Relaxed crystal structures

Zr3CN2 (P-3m1), relaxed in r2SCAN:
{"group": "P-3m1", "cell": {"a": 3.274, "c": 8.022}, "sites": [["Zr", "1a", 0, 0, 0], ["Zr", "2d", "1/3", "2/3", 0.3354], ["C", "1b", 0, 0, 0.5], ["N", "2d", "1/3", "2/3", 0.8393]]}

MgZr2Rh3 (P-3m1), relaxed in r2SCAN:
{"group": "P-3m1", "cell": {"a": 4.564, "c": 5.584}, "sites": [["Mg", "1a", 0, 0, 0], ["Zr", "2d", "1/3", "2/3", 0.3163], ["Rh", "1b", 0, 0, 0.5], ["Rh", "2d", "1/3", "2/3", 0.8153]]}
